Relaxed structures from a DFT study of Ru at the coincidence interface of Rh(111) with O-terminated α-quartz SiO2(0001)

They can include metastable forms and reference structures, such as a clean host or a free molecule. Learned potentials proposed many of the starting structures, and made any amorphous part.

A periodic cell (O48Rh91RuSi20), relaxed in r2SCAN with the first 25 atoms held:
160
Lattice="9.4058 2.3273 0 -6.7184 6.982 0 1.2485 0.1723 25.9086" pbc="T T T"
Si 6.759 2.801 22.11
Si -1.368 5.138 22.058
Si 3.538 5.823 22.062
Si 2.086 1.313 22.208
O 3.373 4.377 22.746
O -1.417 3.805 22.944
O 6.399 4.162 22.872
O -1.533 6.417 23.088
O -4.511 6.906 23.083
O 6.554 1.607 23.213
O 1.36 2.375 23.244
O 3.611 6.901 23.314
Rh -2.983 6.443 24.559
Rh 3.714 4.147 24.734
Rh -0.254 1.803 24.829
Rh 5.121 1.808 24.815
Rh 1.062 4.144 24.845
Rh 6.403 4.155 24.824
Rh -0.327 6.392 24.82
Rh 5.032 6.444 24.834
Rh 1.053 8.769 24.837
Rh 3.719 8.832 24.817
Rh 2.431 1.874 24.937
Rh -1.655 4.065 24.865
Rh 2.333 6.461 24.858
Rh 2.514 0.876 1.048
Rh 3.831 3.207 1.039
Rh 6.526 3.215 1.04
Rh -0.211 5.522 1.031
Rh 5.147 5.531 1.048
Rh 1.16 7.869 1.048
Rh -0.186 0.857 1.107
Rh -1.556 3.206 1.105
Rh 1.165 3.213 1.112
Rh -2.915 5.529 1.053
Rh 2.486 5.525 1.115
Rh -1.538 7.843 1.12
Rh 3.851 7.863 1.062
Rh 7.871 2.408 3.245
Rh -4.225 4.753 3.239
Rh -0.188 2.416 3.267
Rh 2.5 2.414 3.257
Rh 5.191 2.409 3.28
Rh -1.545 4.735 3.278
Rh 3.843 4.739 3.262
Rh 6.534 4.735 3.265
Rh 1.15 4.751 3.272
Rh -5.562 7.067 3.263
Rh -2.868 7.065 3.289
Rh -0.193 7.061 3.257
Rh 2.496 7.065 3.293
Rh 1.162 1.646 5.466
Rh 3.852 1.648 5.467
Rh 6.536 1.647 5.465
Rh -2.88 3.967 5.458
Rh -0.185 3.975 5.458
Rh 2.504 3.969 5.46
Rh 5.187 3.975 5.455
Rh 7.882 3.969 5.463
Rh -4.218 6.299 5.472
Rh -1.525 6.295 5.466
Rh 1.17 6.305 5.471
Rh 3.844 6.299 5.472
Rh 2.507 8.628 5.471
Rh -0.162 5.535 7.641
Rh 5.2 5.536 7.641
Rh -0.176 0.878 7.661
Rh 2.503 0.877 7.656
Rh -1.51 3.196 7.661
Rh 1.159 3.21 7.661
Rh 3.844 3.204 7.671
Rh 6.543 3.204 7.658
Rh -2.862 5.52 7.66
Rh 2.51 5.522 7.702
Rh -1.518 7.853 7.668
Rh 1.177 7.862 7.66
Rh 3.85 7.861 7.69
Rh 5.211 2.436 9.804
Rh -2.873 7.068 9.81
Rh -0.167 7.069 9.813
Rh 5.207 7.076 9.824
Rh -0.178 2.418 9.856
Rh 2.519 2.418 9.855
Rh 7.9 2.396 9.912
Rh -1.495 4.709 9.854
Rh 6.537 4.727 9.856
Rh 1.206 4.752 9.909
Rh 3.833 4.753 9.866
Rh -5.557 7.053 9.915
Rh 2.52 7.076 9.955
Rh 3.859 1.624 11.919
Rh -1.527 6.269 11.894
Rh 1.193 1.646 11.973
Rh 6.525 1.695 12
Rh -2.826 3.986 11.95
Rh -0.155 3.999 12.036
Rh 5.197 3.981 11.96
Rh 7.896 3.992 12.032
Rh 3.899 6.375 12.048
Ru 2.533 8.657 12.01
Rh -4.198 6.343 12.105
Rh 1.126 6.425 12.083
Rh 2.51 4.041 12.222
O 5.446 6.014 13.628
O 5.094 1.419 13.717
O 3.951 3.712 13.743
O 1.139 4.074 13.789
O 2.674 8.806 13.928
O 7.959 4.094 13.996
O 0.395 6.603 14.139
O -3.708 6.238 14.279
Rh -1.651 6.528 14.337
Si 4.443 2.558 14.756
Si 8.907 3.094 14.829
Si -3.623 4.695 14.837
Si 1.162 5.344 14.83
O -2.009 4.704 15.325
O 2.624 5.855 15.28
O 0.788 1.581 15.399
O 3.362 1.789 15.671
O 5.605 3.138 15.698
O 8.128 2.5 16.123
O 4.994 6.52 16.139
O 0.417 4.873 16.195
Si 1.98 1.496 16.472
Si 3.509 6.073 16.612
Si -1.08 4.618 16.71
Si 6.664 2.548 16.769
O -4.797 7.041 17.223
O -0.52 8.041 17.179
O -1.269 3.156 17.317
O 3.501 4.695 17.444
O 1.87 2.616 17.629
O 3.01 7.266 17.575
O -1.495 5.749 17.791
O 6.643 3.481 18.082
Si 3.759 8.504 18.311
Si 2.596 3.798 18.446
Si -0.963 7.146 18.449
Si 7.316 4.857 18.572
O 9.298 2.361 19.024
O 6.175 5.892 18.987
O 1.427 4.652 19.145
O -2.158 7.852 19.273
O 0.299 6.947 19.436
O 4.766 8.002 19.463
O 3.576 3.259 19.596
O -1.085 2.295 19.814
Si 1.058 5.771 20.246
Si 5.687 6.884 20.158
Si 4.369 2.081 20.345
Si 9.109 3.301 20.325
O 5.812 2.599 20.817
O 1.175 1.294 20.879
O -2.477 5.273 20.891
O 2.366 6.287 21.029
O 4.899 5.996 21.229
O 0.077 5.173 21.358
O 8.275 2.65 21.542
O 3.571 1.619 21.668

A periodic cell (O48Rh91RuSi20), relaxed in r2SCAN with the first 25 atoms held:
160
Lattice="9.4058 2.3273 0 -6.7184 6.982 0 1.2485 0.1723 25.9086" pbc="T T T"
Si 6.759 2.801 22.11
Si -1.368 5.138 22.058
Si 3.538 5.823 22.062
Si 2.086 1.313 22.208
O 3.373 4.377 22.746
O -1.417 3.805 22.944
O 6.399 4.162 22.872
O -1.533 6.417 23.088
O -4.511 6.906 23.083
O 6.554 1.607 23.213
O 1.36 2.375 23.244
O 3.611 6.901 23.314
Rh -2.983 6.443 24.559
Rh 3.714 4.147 24.734
Rh -0.254 1.803 24.829
Rh 5.121 1.808 24.815
Rh 1.062 4.144 24.845
Rh 6.403 4.155 24.824
Rh -0.327 6.392 24.82
Rh 5.032 6.444 24.834
Rh 1.053 8.769 24.837
Rh 3.719 8.832 24.817
Rh 2.431 1.874 24.937
Rh -1.655 4.065 24.865
Rh 2.333 6.461 24.858
Rh 2.515 0.873 1.046
Rh 3.832 3.204 1.038
Rh 6.526 3.213 1.04
Rh -0.211 5.519 1.031
Rh 5.147 5.528 1.048
Rh 1.161 7.867 1.048
Rh -0.185 0.855 1.107
Rh -1.555 3.203 1.106
Rh 1.165 3.21 1.113
Rh -2.915 5.527 1.054
Rh 2.486 5.523 1.115
Rh -1.538 7.839 1.119
Rh 3.852 7.86 1.061
Rh 7.873 2.403 3.245
Rh -4.223 4.748 3.239
Rh -0.187 2.411 3.268
Rh 2.502 2.408 3.256
Rh 5.193 2.405 3.278
Rh -1.544 4.73 3.278
Rh 1.151 4.746 3.272
Rh 3.843 4.733 3.262
Rh 6.534 4.73 3.266
Rh -5.56 7.063 3.261
Rh -2.866 7.061 3.289
Rh -0.192 7.057 3.257
Rh 2.499 7.061 3.293
Rh 1.165 1.64 5.466
Rh 3.849 1.639 5.472
Rh 6.536 1.64 5.464
Rh -2.878 3.961 5.458
Rh -0.184 3.966 5.46
Rh 2.51 3.966 5.459
Rh 5.192 3.965 5.461
Rh 7.883 3.961 5.461
Rh -4.216 6.292 5.471
Rh -1.523 6.289 5.466
Rh 1.171 6.294 5.465
Rh 3.845 6.293 5.466
Rh 2.508 8.622 5.472
Rh -0.162 5.525 7.642
Rh 5.199 5.531 7.634
Rh -0.174 0.871 7.66
Rh 2.5 0.867 7.665
Rh -1.507 3.188 7.66
Rh 1.165 3.206 7.656
Rh 3.846 3.198 7.673
Rh 6.549 3.194 7.662
Rh -2.859 5.509 7.661
Rh 2.511 5.52 7.707
Rh -1.515 7.843 7.668
Rh 1.178 7.85 7.653
Rh 3.849 7.852 7.689
Rh 5.207 2.423 9.801
Rh -2.865 7.057 9.812
Rh -0.157 7.065 9.815
Rh 5.206 7.065 9.825
Rh -0.189 2.394 9.879
Rh 2.522 2.411 9.859
Rh 7.895 2.404 9.912
Rh -1.492 4.706 9.852
Rh 1.205 4.739 9.905
Rh 3.839 4.741 9.867
Rh 6.551 4.711 9.865
Rh -5.534 7.049 9.891
Rh 2.522 7.06 9.941
Rh 3.878 1.611 11.922
Rh -1.534 6.254 11.898
Rh 1.192 1.635 11.975
Rh 6.528 1.694 12
Rh -2.808 3.957 11.956
Rh -0.154 3.976 12.039
Rh 5.214 3.972 11.969
Ru 7.89 3.975 11.986
Rh 3.915 6.344 12.031
Rh -4.18 6.333 12.099
Rh 1.121 6.399 12.069
Rh 2.539 8.648 12.056
Rh 2.5 4.026 12.206
O 5.462 6.009 13.637
O 5.105 1.414 13.725
O 3.957 3.704 13.726
O 1.146 4.065 13.791
O 8 4.018 13.918
O 2.749 8.752 14.008
O 0.409 6.596 14.131
O -3.687 6.241 14.275
Rh -1.637 6.523 14.34
Si 4.443 2.558 14.751
Si 8.943 3.054 14.83
Si -3.616 4.7 14.839
Si 1.173 5.338 14.828
O -2 4.697 15.325
O 2.637 5.838 15.279
O 0.77 1.616 15.411
O 3.353 1.798 15.661
O 5.598 3.149 15.696
O 8.119 2.529 16.124
O 5 6.533 16.142
O 0.425 4.877 16.196
Si 1.974 1.514 16.471
Si 3.515 6.08 16.611
Si -1.072 4.623 16.713
Si 6.657 2.564 16.771
O -4.807 7.055 17.216
O -0.52 8.055 17.179
O -1.261 3.162 17.326
O 3.514 4.71 17.457
O 1.88 2.629 17.632
O 3.006 7.278 17.565
O -1.49 5.759 17.786
O 6.634 3.494 18.084
Si 3.755 8.513 18.305
Si -0.963 7.156 18.448
Si 2.603 3.811 18.451
Si 7.316 4.865 18.575
O 9.293 2.367 19.023
O 6.178 5.905 18.987
O 1.429 4.664 19.142
O -2.161 7.86 19.269
O 0.296 6.956 19.439
O 4.764 8.009 19.456
O 3.574 3.268 19.606
O -1.088 2.297 19.819
Si 1.056 5.779 20.247
Si 5.684 6.893 20.157
Si 4.368 2.085 20.347
Si 9.107 3.303 20.326
O 5.812 2.599 20.818
O 1.175 1.294 20.879
O -2.482 5.279 20.895
O 2.362 6.291 21.034
O 4.896 6.001 21.224
O 0.074 5.173 21.353
O 8.276 2.65 21.543
O 3.571 1.619 21.669

A periodic cell (O48Rh91RuSi20), relaxed in r2SCAN with the first 25 atoms held:
160
Lattice="9.4058 2.3273 0 -6.7184 6.982 0 1.2485 0.1723 25.9086" pbc="T T T"
Si 6.759 2.801 22.11
Si -1.368 5.138 22.058
Si 3.538 5.823 22.062
Si 2.086 1.313 22.208
O 3.373 4.377 22.746
O -1.417 3.805 22.944
O 6.399 4.162 22.872
O -1.533 6.417 23.088
O -4.511 6.906 23.083
O 6.554 1.607 23.213
O 1.36 2.375 23.244
O 3.611 6.901 23.314
Rh -2.983 6.443 24.559
Rh 3.714 4.147 24.734
Rh -0.254 1.803 24.829
Rh 5.121 1.808 24.815
Rh 1.062 4.144 24.845
Rh 6.403 4.155 24.824
Rh -0.327 6.392 24.82
Rh 5.032 6.444 24.834
Rh 1.053 8.769 24.837
Rh 3.719 8.832 24.817
Rh 2.431 1.874 24.937
Rh -1.655 4.065 24.865
Rh 2.333 6.461 24.858
Rh 2.508 0.869 1.046
Rh 3.825 3.2 1.037
Rh 6.52 3.21 1.041
Rh -0.218 5.516 1.031
Rh 5.142 5.527 1.05
Rh 1.154 7.864 1.048
Rh -0.192 0.852 1.106
Rh -1.563 3.199 1.106
Rh 1.156 3.205 1.114
Rh -2.921 5.522 1.055
Rh 2.478 5.518 1.114
Rh -1.547 7.835 1.119
Rh 3.843 7.856 1.062
Rh 7.858 2.396 3.245
Rh -4.24 4.742 3.245
Rh -0.202 2.403 3.269
Rh 2.486 2.402 3.262
Rh 5.177 2.399 3.275
Rh -1.559 4.72 3.281
Rh 1.135 4.738 3.271
Rh 3.828 4.726 3.256
Rh 6.516 4.722 3.271
Rh -0.208 7.05 3.255
Rh -5.575 7.056 3.26
Rh -2.881 7.055 3.291
Rh 2.481 7.052 3.291
Rh 1.144 1.628 5.469
Rh 3.823 1.626 5.477
Rh 6.512 1.63 5.461
Rh -2.898 3.948 5.463
Rh 7.86 3.95 5.461
Rh -0.204 3.954 5.461
Rh 2.482 3.952 5.464
Rh 5.165 3.953 5.459
Rh -4.238 6.279 5.467
Rh -1.547 6.277 5.468
Rh 1.147 6.286 5.465
Rh 3.825 6.281 5.469
Rh 2.487 8.61 5.466
Rh -0.195 5.514 7.633
Rh 5.17 5.512 7.64
Rh -0.204 0.854 7.657
Rh 2.469 0.855 7.681
Rh -1.537 3.171 7.665
Rh 1.133 3.185 7.678
Rh 3.817 3.184 7.665
Rh 6.52 3.176 7.668
Rh -2.887 5.496 7.664
Rh 2.477 5.497 7.692
Rh -1.549 7.832 7.665
Rh 1.148 7.835 7.656
Rh 3.818 7.831 7.685
Rh 5.156 2.408 9.798
Rh 6.493 4.704 9.846
Rh -2.899 7.043 9.811
Rh -0.2 7.049 9.811
Rh 5.168 7.051 9.824
Rh -0.208 2.383 9.867
Rh 2.451 2.408 9.946
Rh 7.848 2.388 9.89
Rh -1.525 4.679 9.857
Rh 1.161 4.734 9.904
Rh 3.782 4.729 9.861
Rh -5.574 7.037 9.86
Rh 2.485 7.052 9.938
Rh 3.832 1.59 11.929
Rh -2.881 3.948 11.942
Rh 5.133 3.957 11.946
Rh -1.553 6.231 11.901
Rh 6.48 1.677 11.991
Rh -0.142 3.969 12.033
Rh 7.826 3.997 12.021
Rh 3.842 6.311 12.041
Rh 2.472 8.607 12.04
Rh 1.156 1.541 12.066
Rh -4.188 6.273 12.068
Rh 1.104 6.373 12.055
Ru 2.484 3.938 12.218
O 5.031 1.425 13.724
O 9.822 2.545 13.726
O 3.881 3.731 13.741
O 5.435 6 13.651
O 1.203 4.097 13.805
O 7.909 4.353 13.985
O 0.403 6.613 14.12
O -3.685 6.221 14.275
Rh -1.652 6.532 14.34
Si 4.37 2.564 14.753
Si 8.923 3.405 14.794
Si -3.596 4.684 14.843
Si 1.193 5.383 14.831
O -1.98 4.712 15.333
O 2.653 5.916 15.268
O 3.246 1.832 15.641
O 0.621 1.881 15.666
O 5.538 3.131 15.691
O 8.094 2.472 15.847
O 0.451 4.931 16.203
O 5.024 6.536 16.161
Si 1.924 1.582 16.552
Si 3.531 6.093 16.613
Si 6.703 2.554 16.658
Si -1.049 4.681 16.72
O -0.431 8.056 17.146
O -4.86 7.072 17.183
O -1.218 3.237 17.363
O 3.51 4.709 17.433
O 3.009 7.275 17.576
O 1.957 2.604 17.79
O -1.491 5.822 17.778
O 6.759 3.496 17.963
Si 3.761 8.515 18.302
Si -0.949 7.219 18.431
Si 2.634 3.867 18.506
Si 7.347 4.869 18.556
O 9.298 2.348 19.038
O 6.166 5.852 18.99
O 1.44 4.737 19.135
O -2.162 7.969 19.197
O 4.806 8.009 19.419
O 0.265 7.002 19.474
O 3.613 3.392 19.685
O -1.087 2.282 19.818
Si 5.695 6.878 20.142
Si 4.369 2.134 20.343
Si 9.108 3.294 20.334
Si 1.047 5.822 20.261
O 5.829 2.602 20.81
O 1.175 1.291 20.881
O -2.467 5.265 20.877
O 2.358 6.319 21.05
O 4.89 6.015 21.22
O 0.078 5.181 21.36
O 3.568 1.616 21.645
O 8.28 2.647 21.555

A periodic cell (O48Rh91RuSi20), relaxed in r2SCAN with the first 25 atoms held:
160
Lattice="9.4058 2.3273 0 -6.7184 6.982 0 1.2485 0.1723 25.9086" pbc="T T T"
Si 6.759 2.801 22.11
Si -1.368 5.138 22.058
Si 3.538 5.823 22.062
Si 2.086 1.313 22.208
O 3.373 4.377 22.746
O -1.417 3.805 22.944
O 6.399 4.162 22.872
O -1.533 6.417 23.088
O -4.511 6.906 23.083
O 6.554 1.607 23.213
O 1.36 2.375 23.244
O 3.611 6.901 23.314
Rh -2.983 6.443 24.559
Rh 3.714 4.147 24.734
Rh -0.254 1.803 24.829
Rh 5.121 1.808 24.815
Rh 1.062 4.144 24.845
Rh 6.403 4.155 24.824
Rh -0.327 6.392 24.82
Rh 5.032 6.444 24.834
Rh 1.053 8.769 24.837
Rh 3.719 8.832 24.817
Rh 2.431 1.874 24.937
Rh -1.655 4.065 24.865
Rh 2.333 6.461 24.858
Rh 2.506 0.87 1.047
Rh 3.824 3.201 1.037
Rh 6.52 3.21 1.041
Rh -0.219 5.519 1.032
Rh 5.141 5.527 1.05
Rh 1.152 7.864 1.048
Rh -0.194 0.854 1.106
Rh -1.563 3.201 1.106
Rh 1.155 3.207 1.114
Rh -2.923 5.524 1.054
Rh 2.477 5.519 1.114
Rh -1.548 7.836 1.119
Rh 3.843 7.857 1.062
Rh 7.857 2.398 3.246
Rh -4.243 4.744 3.245
Rh -0.204 2.406 3.269
Rh 2.484 2.405 3.262
Rh 5.174 2.402 3.274
Rh -1.561 4.724 3.279
Rh 1.133 4.74 3.272
Rh 3.825 4.728 3.256
Rh 6.514 4.724 3.27
Rh -5.577 7.058 3.26
Rh -2.885 7.057 3.29
Rh -0.211 7.053 3.258
Rh 2.479 7.053 3.292
Rh 1.14 1.631 5.469
Rh 3.821 1.628 5.475
Rh 6.508 1.629 5.457
Rh -2.903 3.952 5.461
Rh -0.207 3.959 5.461
Rh 2.479 3.955 5.466
Rh 5.164 3.955 5.46
Rh 7.857 3.955 5.463
Rh -4.242 6.284 5.473
Rh -1.55 6.28 5.467
Rh 1.146 6.29 5.468
Rh 3.822 6.284 5.473
Rh 2.478 8.617 5.462
Rh -0.191 5.521 7.636
Rh 5.167 5.515 7.641
Rh -0.208 0.859 7.66
Rh 2.464 0.857 7.679
Rh -1.539 3.175 7.658
Rh 1.128 3.191 7.679
Rh 3.815 3.186 7.663
Rh 6.519 3.176 7.664
Rh -2.893 5.501 7.66
Rh 2.475 5.5 7.697
Rh -1.549 7.836 7.666
Rh 1.148 7.84 7.663
Rh 3.812 7.836 7.68
Rh 5.153 2.415 9.803
Rh -1.529 4.689 9.847
Rh -2.903 7.052 9.809
Rh -0.207 7.056 9.816
Rh 5.179 7.053 9.847
Rh -0.207 2.389 9.874
Rh 2.452 2.392 9.92
Rh 7.841 2.396 9.893
Rh 1.155 4.733 9.919
Rh 3.779 4.724 9.853
Rh 6.49 4.722 9.859
Rh -5.582 7.038 9.857
Rh 2.476 7.053 9.941
Rh 3.821 1.583 11.93
Ru -2.896 3.943 11.89
Rh -1.581 6.23 11.912
Rh 1.13 1.545 12.048
Rh 6.472 1.69 11.994
Rh 5.145 3.978 11.956
Rh 7.801 4.02 12.04
Rh 3.864 6.334 12.028
Rh 2.471 8.609 12.039
Rh -0.217 3.981 12.054
Rh -4.19 6.265 12.078
Rh 1.071 6.398 12.068
Rh 2.462 4.001 12.218
O 5.552 6.01 13.641
O 5.033 1.424 13.717
O 9.819 2.54 13.723
O 3.927 3.738 13.734
O 1.118 4.102 13.808
O 7.904 4.339 14.01
O 0.4 6.638 14.135
O -3.687 6.227 14.292
Rh -1.65 6.545 14.355
Si 4.388 2.572 14.75
Si 8.931 3.397 14.804
Si 1.174 5.384 14.829
Si -3.568 4.694 14.858
O 2.651 5.898 15.247
O -1.965 4.734 15.367
O 3.257 1.85 15.641
O 0.633 1.876 15.665
O 5.562 3.117 15.695
O 8.117 2.459 15.864
O 5.022 6.513 16.14
O 0.461 4.957 16.227
Si 1.937 1.585 16.551
Si 3.525 6.087 16.593
Si 6.721 2.543 16.666
Si -1.033 4.689 16.749
O -4.844 7.074 17.182
O -0.421 8.048 17.159
O -1.2 3.239 17.376
O 3.505 4.711 17.428
O 3.015 7.279 17.55
O 1.959 2.604 17.793
O -1.484 5.819 17.814
O 6.773 3.492 17.967
Si 3.767 8.511 18.29
Si -0.946 7.225 18.448
Si 2.63 3.872 18.504
Si 7.358 4.864 18.561
O 9.305 2.341 19.032
O 6.174 5.845 18.993
O 1.437 4.747 19.13
O -2.163 7.981 19.2
O 4.807 7.997 19.407
O 0.265 7.015 19.496
O 3.607 3.402 19.688
O -1.079 2.276 19.824
Si 5.697 6.874 20.139
Si 4.366 2.146 20.346
Si 9.112 3.282 20.332
Si 1.046 5.824 20.265
O 5.826 2.612 20.811
O 1.177 1.279 20.881
O -2.469 5.265 20.877
O 2.358 6.319 21.053
O 4.89 6.015 21.219
O 0.079 5.176 21.36
O 3.567 1.623 21.647
O 8.279 2.638 21.551

A periodic cell (O48Rh91RuSi20), relaxed in r2SCAN with the first 25 atoms held:
160
Lattice="9.4058 2.3273 0 -6.7184 6.982 0 1.2485 0.1723 25.9086" pbc="T T T"
Si 6.759 2.801 22.11
Si -1.368 5.138 22.058
Si 3.538 5.823 22.062
Si 2.086 1.313 22.208
O 3.373 4.377 22.746
O -1.417 3.805 22.944
O 6.399 4.162 22.872
O -1.533 6.417 23.088
O -4.511 6.906 23.083
O 6.554 1.607 23.213
O 1.36 2.375 23.244
O 3.611 6.901 23.314
Rh -2.983 6.443 24.559
Rh 3.714 4.147 24.734
Rh -0.254 1.803 24.829
Rh 5.121 1.808 24.815
Rh 1.062 4.144 24.845
Rh 6.403 4.155 24.824
Rh -0.327 6.392 24.82
Rh 5.032 6.444 24.834
Rh 1.053 8.769 24.837
Rh 3.719 8.832 24.817
Rh 2.431 1.874 24.937
Rh -1.655 4.065 24.865
Rh 2.333 6.461 24.858
Rh 2.508 0.869 1.046
Rh 3.824 3.2 1.037
Rh 6.52 3.21 1.041
Rh -0.217 5.516 1.032
Rh 5.141 5.526 1.048
Rh 1.154 7.865 1.048
Rh -0.192 0.853 1.106
Rh -1.563 3.202 1.107
Rh 1.154 3.204 1.115
Rh -2.922 5.523 1.054
Rh 2.478 5.518 1.114
Rh -1.546 7.836 1.119
Rh 3.844 7.857 1.063
Rh 7.857 2.397 3.244
Rh -4.24 4.744 3.243
Rh -0.201 2.405 3.269
Rh 2.488 2.403 3.261
Rh 5.178 2.4 3.278
Rh -1.56 4.723 3.279
Rh 1.135 4.741 3.271
Rh 3.828 4.727 3.256
Rh 6.515 4.723 3.269
Rh -5.575 7.057 3.261
Rh -2.881 7.057 3.291
Rh -0.208 7.052 3.256
Rh 2.481 7.054 3.292
Rh 1.144 1.632 5.469
Rh 3.825 1.628 5.479
Rh 6.512 1.633 5.466
Rh -2.899 3.95 5.463
Rh -0.204 3.958 5.462
Rh 2.478 3.956 5.459
Rh 5.166 3.953 5.463
Rh 7.865 3.955 5.454
Rh -4.237 6.283 5.471
Rh -1.545 6.275 5.462
Rh 1.147 6.289 5.469
Rh 3.824 6.281 5.47
Rh 2.485 8.613 5.468
Rh -0.19 5.516 7.642
Rh 5.17 5.516 7.638
Rh -0.209 0.857 7.66
Rh 2.466 0.854 7.673
Rh -1.538 3.174 7.663
Rh 1.132 3.187 7.678
Rh 3.826 3.178 7.678
Rh 6.51 3.174 7.681
Rh -2.885 5.499 7.663
Rh 2.479 5.496 7.697
Rh -1.547 7.846 7.675
Rh 1.151 7.837 7.655
Rh 3.818 7.832 7.685
Ru 5.156 2.417 9.827
Rh 6.482 4.693 9.847
Rh 5.167 7.05 9.82
Rh -2.892 7.057 9.805
Rh -0.205 7.069 9.809
Rh -0.215 2.387 9.871
Rh 2.475 2.39 9.913
Rh 7.832 2.389 9.889
Rh -1.522 4.692 9.85
Rh 1.168 4.726 9.913
Rh 3.796 4.715 9.854
Rh -5.57 7.039 9.855
Rh 2.48 7.057 9.94
Rh 3.843 1.593 11.925
Rh -2.864 3.961 11.937
Rh -1.557 6.244 11.901
Rh 1.143 1.539 12.041
Rh 6.473 1.679 11.987
Rh -0.182 3.978 12.035
Rh 5.147 3.963 11.952
Rh 7.818 4.001 12.03
Rh 3.862 6.335 12.032
Rh 2.476 8.617 12.034
Rh -4.19 6.281 12.061
Rh 1.093 6.397 12.065
Rh 2.455 4 12.226
O 5.437 6.001 13.638
O 5.038 1.412 13.727
O 9.816 2.531 13.73
O 3.92 3.715 13.729
O 1.123 4.093 13.812
O 7.899 4.334 13.996
O 0.397 6.629 14.128
O -3.688 6.218 14.27
Rh -1.655 6.524 14.341
Si 4.382 2.558 14.754
Si 8.923 3.393 14.801
Si -3.603 4.68 14.838
Si 1.167 5.378 14.831
O -1.991 4.707 15.338
O 2.639 5.891 15.259
O 3.249 1.832 15.64
O 0.624 1.874 15.664
O 5.548 3.116 15.701
O 8.103 2.461 15.862
O 5.009 6.527 16.147
O 0.436 4.946 16.217
Si 1.927 1.577 16.55
Si 3.517 6.084 16.602
Si 6.71 2.538 16.669
Si -1.062 4.677 16.727
O -4.859 7.066 17.179
O -0.429 8.04 17.153
O -1.223 3.229 17.363
O 3.504 4.705 17.431
O 3.003 7.271 17.564
O 1.957 2.596 17.791
O -1.509 5.814 17.79
O 6.763 3.481 17.974
Si 3.76 8.506 18.294
Si -0.956 7.209 18.437
Si 2.631 3.861 18.505
Si 7.348 4.858 18.559
O 9.301 2.339 19.037
O 6.166 5.84 18.994
O 1.437 4.73 19.136
O -2.165 7.967 19.2
O 4.805 7.997 19.409
O 0.258 6.993 19.48
O 3.611 3.391 19.685
O -1.08 2.277 19.817
Si 5.696 6.873 20.14
Si 4.369 2.135 20.345
Si 9.111 3.286 20.332
Si 1.046 5.816 20.263
O 5.829 2.603 20.811
O 1.177 1.284 20.88
O -2.466 5.263 20.874
O 2.358 6.316 21.049
O 4.892 6.016 21.223
O 0.081 5.176 21.366
O 3.569 1.618 21.648
O 8.28 2.644 21.554
